Relaxed structures: P6/mmm AlB2(0001) on Fm-3m Cu(111)

9 cells of AlB2(0001) on 13 of Cu(111), with [2-1-10] along [3-41]; the film is strained by +1.5% and +1.5% in the plane and +0.2% along its normal. The learned potential PET-MAD placed the film on the substrate, for up to three pairs of terminations. DFT then relaxed up to 6 Å on each side of the interface, with the rest of the substrate held and the rest of the film rigid, and the same atoms of each slab alone.

The interface (36 Al, 72 B and 78 Cu atoms), relaxed in r2SCAN+rVV10:
186
Lattice="-2.5239 8.7432 0 -6.3098 -6.5574 0 0 0 38.4" pbc="T T F"
Cu -6.309 -3.648 7.432
Cu -3.785 -3.648 7.432
Cu -7.571 -1.462 7.432
Cu -5.047 -1.462 7.432
Cu -2.523 -1.462 7.432
Cu -6.309 0.724 7.432
Cu -3.785 0.724 7.432
Cu -1.261 0.724 7.432
Cu -7.571 2.909 7.432
Cu -5.047 2.909 7.432
Cu -2.523 2.909 7.432
Cu -3.785 5.095 7.432
Cu -2.523 7.281 7.432
Cu -6.31 -5.106 9.46
Cu -5.048 -2.92 9.46
Cu -6.31 -0.734 9.46
Cu -3.786 -0.734 9.46
Cu -1.262 -0.734 9.46
Cu -7.572 1.452 9.46
Cu -5.048 1.452 9.46
Cu -2.524 1.452 9.46
Cu -6.31 3.638 9.46
Cu -3.786 3.638 9.46
Cu -1.262 3.638 9.46
Cu -5.048 5.823 9.46
Cu -2.524 5.823 9.46
Cu -5.043 -4.369 11.492
Cu -6.305 -2.184 11.492
Cu -3.781 -2.184 11.492
Cu -7.567 0.002 11.492
Cu -5.043 0.002 11.492
Cu -2.519 0.002 11.492
Cu -8.829 2.188 11.492
Cu -6.305 2.188 11.492
Cu -3.781 2.188 11.492
Cu -1.257 2.188 11.492
Cu -5.043 4.374 11.492
Cu -2.519 4.374 11.492
Cu -3.781 6.559 11.492
Cu -6.312 -3.619 13.52
Cu -3.777 -3.626 13.544
Cu -5.044 -1.435 13.539
Cu -6.294 0.735 13.539
Cu -3.786 0.733 13.539
Cu -1.266 0.727 13.52
Cu -7.555 2.923 13.518
Cu -2.526 2.927 13.547
Cu -2.519 7.287 13.547
Cu -2.528 -1.456 13.556
Cu -7.569 -1.436 13.556
Cu -5.032 2.921 13.552
Cu -3.782 5.11 13.578
Cu -6.311 -5.077 15.489
Cu -5.062 -2.853 15.553
Cu -6.302 -0.699 15.621
Cu -3.795 -0.694 15.627
Cu -1.255 -0.728 15.581
Cu -7.536 1.474 15.552
Cu -5.049 1.476 15.622
Cu -2.546 1.455 15.562
Cu -6.298 3.686 15.57
Cu -1.286 3.67 15.582
Cu -3.802 3.665 15.656
Cu -2.515 5.843 15.654
Cu -5.051 5.869 15.655
Cu -5.121 -4.282 17.506
Cu -1.27 2.107 17.521
Cu -8.731 2.245 17.511
Cu -6.419 -2.187 17.67
Cu -3.868 -2.137 17.695
Cu -2.439 -0.061 17.678
Cu -7.508 0.085 17.691
Cu -3.758 2.139 17.696
Cu -6.269 2.331 17.666
Cu -5.044 0.036 17.788
Cu -2.562 4.306 17.761
Cu -5.104 4.485 17.758
Cu -3.68 6.589 17.758
Al -2.554 -2.439 19.729
Al -5.35 -1.635 19.726
Al -0.645 -0.221 19.682
Al -3.436 0.625 19.73
Al -6.359 1.146 19.725
Al -1.184 2.924 19.685
Al -4.149 3.443 19.732
Al -7.019 4.004 19.684
Al -2.148 5.681 19.728
B -6.312 -5.055 21.308
B -5.878 -3.357 21.342
B -1.688 1.039 21.346
B -7.59 2.465 21.34
B -4.206 -2.886 21.361
B -7.138 -2.13 21.376
B -3.785 -1.169 21.389
B -2.127 -0.672 21.373
B -6.737 -0.434 21.387
B -5.052 0.043 21.364
B -8.014 0.771 21.361
B -4.627 1.753 21.388
B -2.939 2.243 21.364
B -5.894 2.932 21.376
B -2.515 3.951 21.362
B -5.469 4.644 21.36
B -3.794 5.141 21.396
B -3.386 6.853 21.36
Al -4.644 -4.581 22.976
Al -2.535 -2.385 22.998
Al -5.469 -1.66 22.995
Al -0.432 -0.182 22.976
Al -3.365 0.542 22.996
Al -6.324 1.261 22.995
Al -1.256 2.717 22.977
Al -4.213 3.445 22.999
Al -2.113 5.638 22.998
B -6.318 -5.053 24.623
B -5.897 -3.353 24.623
B -4.215 -2.867 24.623
B -7.159 -2.138 24.623
B -3.794 -1.167 24.623
B -2.111 -0.681 24.623
B -6.739 -0.438 24.623
B -5.056 0.047 24.623
B -8.001 0.776 24.623
B -1.691 1.019 24.623
B -4.636 1.748 24.623
B -2.953 2.233 24.623
B -7.58 2.476 24.623
B -5.897 2.962 24.623
B -2.532 3.933 24.623
B -5.477 4.662 24.623
B -3.794 5.148 24.623
B -3.374 6.848 24.623
Al -4.636 -4.567 26.258
Al -2.532 -2.381 26.258
Al -5.477 -1.653 26.258
Al -0.429 -0.195 26.258
Al -3.374 0.533 26.258
Al -6.318 1.262 26.258
Al -1.27 2.719 26.258
Al -4.215 3.448 26.258
Al -2.112 5.633 26.258
B -6.309 -5.054 27.858
B -5.889 -3.354 27.858
B -4.206 -2.868 27.858
B -7.151 -2.14 27.858
B -3.786 -1.168 27.858
B -2.103 -0.682 27.858
B -6.731 -0.44 27.858
B -5.047 0.046 27.858
B -7.992 0.775 27.858
B -1.683 1.018 27.858
B -4.627 1.746 27.858
B -2.944 2.232 27.858
B -7.572 2.475 27.858
B -5.889 2.961 27.858
B -2.524 3.932 27.858
B -5.469 4.661 27.858
B -3.785 5.146 27.858
B -3.365 6.846 27.858
Al -4.627 -4.558 29.608
Al -2.523 -2.372 29.608
Al -5.468 -1.643 29.608
Al -0.42 -0.186 29.608
Al -3.365 0.542 29.608
Al -6.309 1.271 29.608
Al -1.262 2.728 29.608
Al -4.206 3.457 29.608
Al -2.103 5.643 29.608
B -6.309 -5.042 31.103
B -5.888 -3.342 31.103
B -4.206 -2.856 31.103
B -7.15 -2.128 31.103
B -3.784 -1.156 31.103
B -2.102 -0.671 31.103
B -6.729 -0.428 31.103
B -5.047 0.058 31.103
B -7.992 0.787 31.103
B -1.681 1.029 31.103
B -4.626 1.758 31.103
B -2.944 2.244 31.103
B -7.57 2.487 31.103
B -5.888 2.972 31.103
B -2.522 3.944 31.103
B -5.467 4.672 31.103
B -3.785 5.158 31.103
B -3.364 6.858 31.103

The strained slab of P6/mmm AlB2(0001) alone (36 Al and 72 B atoms), relaxed in r2SCAN+rVV10:
108
Lattice="-2.5239 8.7432 0 -6.3098 -6.5574 0 0 0 25.6" pbc="T T F"
Al -4.634 -4.566 7.028
Al -2.531 -2.38 7.028
Al -5.476 -1.651 7.028
Al -0.428 -0.194 7.028
Al -3.372 0.534 7.028
Al -6.317 1.263 7.028
Al -1.269 2.72 7.028
Al -4.213 3.449 7.028
Al -2.11 5.634 7.028
B -6.318 -5.059 8.794
B -5.895 -3.35 8.794
B -4.214 -2.873 8.794
B -7.159 -2.144 8.794
B -3.792 -1.164 8.794
B -2.111 -0.687 8.794
B -6.736 -0.436 8.794
B -5.056 0.041 8.794
B -8 0.77 8.794
B -1.688 1.022 8.794
B -4.633 1.75 8.794
B -2.952 2.227 8.794
B -7.577 2.479 8.794
B -5.897 2.956 8.794
B -2.53 3.936 8.794
B -5.474 4.665 8.794
B -3.794 5.142 8.794
B -3.371 6.85 8.794
Al -4.635 -4.569 10.395
Al -2.532 -2.383 10.395
Al -5.476 -1.654 10.395
Al -0.429 -0.197 10.395
Al -3.373 0.532 10.395
Al -6.318 1.26 10.395
Al -1.27 2.717 10.395
Al -4.215 3.446 10.395
Al -2.111 5.632 10.395
B -6.319 -5.055 12.049
B -5.898 -3.355 12.049
B -4.215 -2.869 12.049
B -7.16 -2.141 12.049
B -3.795 -1.169 12.049
B -2.112 -0.684 12.049
B -6.739 -0.441 12.049
B -5.057 0.045 12.049
B -8.001 0.774 12.049
B -1.691 1.017 12.049
B -4.636 1.745 12.049
B -2.953 2.231 12.049
B -7.581 2.474 12.049
B -5.898 2.959 12.049
B -2.533 3.931 12.049
B -5.477 4.66 12.049
B -3.795 5.145 12.049
B -3.374 6.845 12.049
Al -4.636 -4.569 13.684
Al -2.533 -2.384 13.684
Al -5.477 -1.655 13.684
Al -0.429 -0.198 13.684
Al -3.374 0.531 13.684
Al -6.319 1.259 13.684
Al -1.271 2.717 13.684
Al -4.215 3.445 13.684
Al -2.112 5.631 13.684
B -6.31 -5.056 15.284
B -5.89 -3.356 15.285
B -4.207 -2.871 15.284
B -7.151 -2.142 15.284
B -3.787 -1.171 15.285
B -2.103 -0.685 15.284
B -6.731 -0.442 15.285
B -5.048 0.044 15.284
B -7.992 0.772 15.284
B -1.683 1.015 15.285
B -4.628 1.744 15.285
B -2.945 2.23 15.284
B -7.572 2.472 15.285
B -5.889 2.958 15.284
B -2.525 3.93 15.285
B -5.469 4.658 15.285
B -3.786 5.144 15.284
B -3.366 6.844 15.285
Al -4.627 -4.56 17.035
Al -2.524 -2.374 17.035
Al -5.468 -1.646 17.035
Al -0.421 -0.189 17.035
Al -3.365 0.54 17.035
Al -6.31 1.269 17.035
Al -1.262 2.726 17.035
Al -4.207 3.454 17.035
Al -2.103 5.64 17.035
B -6.309 -5.045 18.53
B -5.888 -3.345 18.529
B -4.206 -2.859 18.53
B -7.151 -2.13 18.53
B -3.785 -1.159 18.529
B -2.103 -0.673 18.53
B -6.73 -0.43 18.529
B -5.047 0.056 18.53
B -7.992 0.784 18.53
B -1.682 1.027 18.529
B -4.626 1.756 18.529
B -2.944 2.241 18.53
B -7.571 2.484 18.529
B -5.889 2.97 18.53
B -2.523 3.941 18.529
B -5.468 4.67 18.529
B -3.785 5.156 18.53
B -3.364 6.856 18.529

The interface (36 Al, 72 B and 78 Cu atoms), relaxed in r2SCAN+rVV10:
186
Lattice="-2.5239 8.7432 0 -6.3098 -6.5574 0 0 0 38.4" pbc="T T F"
Cu -6.309 -3.648 7.474
Cu -3.785 -3.648 7.474
Cu -7.571 -1.462 7.474
Cu -5.047 -1.462 7.474
Cu -2.523 -1.462 7.474
Cu -6.309 0.724 7.474
Cu -3.785 0.724 7.474
Cu -1.261 0.724 7.474
Cu -7.571 2.909 7.474
Cu -5.047 2.909 7.474
Cu -2.523 2.909 7.474
Cu -3.785 5.095 7.474
Cu -2.523 7.281 7.474
Cu -6.31 -5.106 9.501
Cu -5.048 -2.92 9.501
Cu -6.31 -0.734 9.501
Cu -3.786 -0.734 9.501
Cu -1.262 -0.734 9.501
Cu -7.572 1.452 9.501
Cu -5.048 1.452 9.501
Cu -2.524 1.452 9.501
Cu -6.31 3.638 9.501
Cu -3.786 3.638 9.501
Cu -1.262 3.638 9.501
Cu -5.048 5.823 9.501
Cu -2.524 5.823 9.501
Cu -5.043 -4.369 11.534
Cu -6.305 -2.184 11.534
Cu -3.781 -2.184 11.534
Cu -7.567 0.002 11.534
Cu -5.043 0.002 11.534
Cu -2.519 0.002 11.534
Cu -8.829 2.188 11.534
Cu -6.305 2.188 11.534
Cu -3.781 2.188 11.534
Cu -1.257 2.188 11.534
Cu -5.043 4.374 11.534
Cu -2.519 4.374 11.534
Cu -3.781 6.559 11.534
Cu -6.316 -3.632 13.575
Cu -3.787 -3.642 13.591
Cu -5.044 -1.452 13.575
Cu -2.523 -1.453 13.584
Cu -7.571 -1.444 13.574
Cu -6.308 0.741 13.588
Cu -3.793 0.739 13.587
Cu -1.272 0.742 13.585
Cu -7.574 2.926 13.588
Cu -5.052 2.922 13.601
Cu -2.534 2.928 13.588
Cu -3.788 5.104 13.588
Cu -2.523 7.299 13.584
Cu -6.318 -5.075 15.624
Cu -5.056 -2.905 15.622
Cu -6.29 -0.707 15.618
Cu -3.777 -0.713 15.623
Cu -1.255 -0.704 15.629
Cu -7.556 1.491 15.641
Cu -2.541 1.488 15.641
Cu -1.272 3.68 15.62
Cu -5.044 5.837 15.646
Cu -2.517 5.858 15.624
Cu -5.043 1.487 15.668
Cu -6.309 3.662 15.674
Cu -3.797 3.672 15.674
Cu -3.804 -2.173 17.649
Cu -7.544 0.017 17.641
Cu -1.259 2.23 17.642
Cu -6.301 -6.546 17.669
Cu -5.074 -4.375 17.699
Cu -6.309 -2.16 17.66
Cu -5 0.017 17.683
Cu -2.497 0.025 17.663
Cu -2.533 4.436 17.694
Cu -3.791 6.596 17.668
Cu -6.286 2.174 17.781
Cu -3.746 2.236 17.774
Cu -5.083 4.409 17.8
B -1.306 -0.756 19.55
B -5.529 -5.16 19.616
B -6.763 -3.909 19.595
B -3.425 -2.96 19.61
B -4.684 -1.725 19.584
B -7.614 -1.009 19.577
B -4.218 -0.032 19.634
B -7.174 0.7 19.62
B -5.486 1.175 19.592
B -2.151 2.174 19.605
B -5.083 2.888 19.582
B -3.406 3.401 19.592
B -6.371 4.078 19.59
B -3.004 5.105 19.631
B -6.355 -2.215 19.704
B -2.556 0.474 19.677
B -8.448 1.889 19.678
B -4.278 6.287 19.662
Al -5.081 -3.436 21.078
Al -2.99 -1.25 21.081
Al -5.931 -0.505 21.081
Al -0.885 0.945 21.081
Al -3.838 1.683 21.077
Al -6.758 2.403 21.078
Al -1.736 3.854 21.079
Al -4.676 4.573 21.077
Al -2.566 6.767 21.083
B -5.506 -5.126 22.771
B -6.775 -3.924 22.775
B -3.403 -2.942 22.771
B -6.351 -2.215 22.762
B -4.67 -1.739 22.779
B -7.616 -1.007 22.779
B -1.302 -0.756 22.786
B -4.25 -0.027 22.771
B -2.569 0.447 22.764
B -7.194 0.7 22.77
B -5.513 1.18 22.771
B -8.456 1.911 22.762
B -2.145 2.156 22.771
B -5.09 2.884 22.765
B -3.41 3.361 22.769
B -6.35 4.094 22.769
B -2.986 5.065 22.767
B -4.247 6.278 22.765
Al -5.091 -3.433 24.388
Al -2.988 -1.247 24.388
Al -5.933 -0.518 24.388
Al -0.885 0.939 24.388
Al -3.829 1.667 24.388
Al -6.774 2.396 24.388
Al -1.726 3.853 24.388
Al -4.671 4.582 24.388
Al -2.567 6.768 24.388
B -5.512 -5.133 26.023
B -6.774 -3.918 26.023
B -3.409 -2.947 26.023
B -6.353 -2.218 26.023
B -4.671 -1.733 26.023
B -7.615 -1.004 26.023
B -1.305 -0.761 26.023
B -4.25 -0.033 26.023
B -2.567 0.453 26.023
B -7.194 0.696 26.023
B -5.512 1.182 26.023
B -8.457 1.91 26.023
B -2.147 2.153 26.023
B -5.091 2.882 26.023
B -3.409 3.367 26.023
B -6.353 4.096 26.023
B -2.988 5.068 26.023
B -4.25 6.282 26.023
Al -5.095 -3.43 27.645
Al -2.992 -1.244 27.645
Al -5.936 -0.516 27.645
Al -0.888 0.941 27.645
Al -3.833 1.67 27.645
Al -6.778 2.398 27.645
Al -1.73 3.856 27.645
Al -4.674 4.584 27.645
Al -2.571 6.77 27.645
B -5.508 -5.133 29.243
B -6.77 -3.917 29.243
B -3.405 -2.947 29.243
B -6.35 -2.219 29.243
B -4.667 -1.731 29.243
B -7.611 -1.002 29.243
B -1.302 -0.761 29.243
B -4.247 -0.033 29.243
B -2.563 0.455 29.243
B -7.191 0.696 29.243
B -5.508 1.183 29.243
B -8.452 1.912 29.243
B -2.143 2.153 29.243
B -5.088 2.881 29.243
B -3.405 3.369 29.243
B -6.349 4.098 29.243
B -2.985 5.067 29.243
B -4.246 6.284 29.243
Al -5.089 -3.426 30.998
Al -2.986 -1.24 30.998
Al -5.93 -0.511 30.998
Al -0.882 0.946 30.998
Al -3.827 1.674 30.998
Al -6.772 2.403 30.998
Al -1.724 3.86 30.998
Al -4.668 4.589 30.998
Al -2.565 6.775 30.998

The strained slab of P6/mmm AlB2(0001) alone (36 Al and 72 B atoms), relaxed in r2SCAN+rVV10:
108
Lattice="-2.5239 8.7432 0 -6.3098 -6.5574 0 0 0 25.6" pbc="T T F"
B -5.531 -5.102 7.108
B -6.783 -3.847 7.11
B -3.428 -2.917 7.108
B -6.372 -2.188 7.108
B -4.68 -1.66 7.11
B -7.624 -0.932 7.11
B -1.324 -0.731 7.108
B -4.269 -0.002 7.108
B -2.577 0.525 7.11
B -7.214 0.726 7.108
B -5.521 1.254 7.11
B -8.466 1.983 7.11
B -2.166 2.183 7.108
B -5.11 2.912 7.108
B -3.418 3.44 7.11
B -6.362 4.168 7.11
B -3.007 5.098 7.108
B -4.26 6.354 7.11
Al -5.105 -3.385 8.553
Al -3.002 -1.199 8.553
Al -5.947 -0.471 8.553
Al -0.899 0.987 8.553
Al -3.843 1.715 8.553
Al -6.788 2.444 8.553
Al -1.74 3.901 8.553
Al -4.685 4.63 8.553
Al -2.581 6.815 8.553
B -5.518 -5.128 10.318
B -6.78 -3.916 10.316
B -3.414 -2.942 10.318
B -6.359 -2.213 10.318
B -4.677 -1.732 10.316
B -7.623 -1.002 10.316
B -1.312 -0.755 10.318
B -4.256 -0.028 10.318
B -2.575 0.455 10.316
B -7.2 0.701 10.318
B -5.518 1.184 10.316
B -8.463 1.911 10.316
B -2.152 2.158 10.318
B -5.098 2.888 10.318
B -3.415 3.368 10.316
B -6.361 4.098 10.316
B -2.995 5.072 10.318
B -4.256 6.284 10.316
Al -5.097 -3.435 11.919
Al -2.994 -1.249 11.919
Al -5.938 -0.521 11.919
Al -0.891 0.937 11.919
Al -3.835 1.665 11.919
Al -6.78 2.394 11.919
Al -1.732 3.851 11.919
Al -4.676 4.58 11.919
Al -2.573 6.765 11.919
B -5.518 -5.135 13.554
B -6.78 -3.921 13.554
B -3.415 -2.949 13.554
B -6.359 -2.221 13.554
B -4.676 -1.735 13.554
B -7.621 -1.006 13.554
B -1.311 -0.763 13.554
B -4.256 -0.035 13.554
B -2.573 0.451 13.554
B -7.2 0.694 13.554
B -5.518 1.179 13.554
B -8.462 1.908 13.554
B -2.152 2.151 13.554
B -5.097 2.88 13.554
B -3.415 3.365 13.554
B -6.359 4.094 13.554
B -2.994 5.065 13.554
B -4.256 6.28 13.554
Al -5.101 -3.433 15.176
Al -2.998 -1.247 15.176
Al -5.942 -0.518 15.176
Al -0.894 0.939 15.176
Al -3.839 1.668 15.176
Al -6.783 2.396 15.176
Al -1.736 3.853 15.176
Al -4.68 4.582 15.176
Al -2.577 6.768 15.176
B -5.514 -5.135 16.774
B -6.776 -3.919 16.774
B -3.411 -2.95 16.774
B -6.356 -2.221 16.774
B -4.672 -1.733 16.774
B -7.617 -1.005 16.774
B -1.308 -0.764 16.774
B -4.252 -0.035 16.774
B -2.569 0.453 16.774
B -7.197 0.693 16.774
B -5.514 1.181 16.774
B -8.458 1.91 16.774
B -2.149 2.151 16.774
B -5.094 2.879 16.774
B -3.41 3.367 16.774
B -6.355 4.096 16.774
B -2.99 5.065 16.774
B -4.252 6.281 16.774
Al -5.095 -3.428 18.528
Al -2.991 -1.242 18.528
Al -5.936 -0.514 18.528
Al -0.888 0.944 18.528
Al -3.833 1.672 18.528
Al -6.777 2.401 18.528
Al -1.73 3.858 18.528
Al -4.674 4.587 18.528
Al -2.571 6.772 18.528
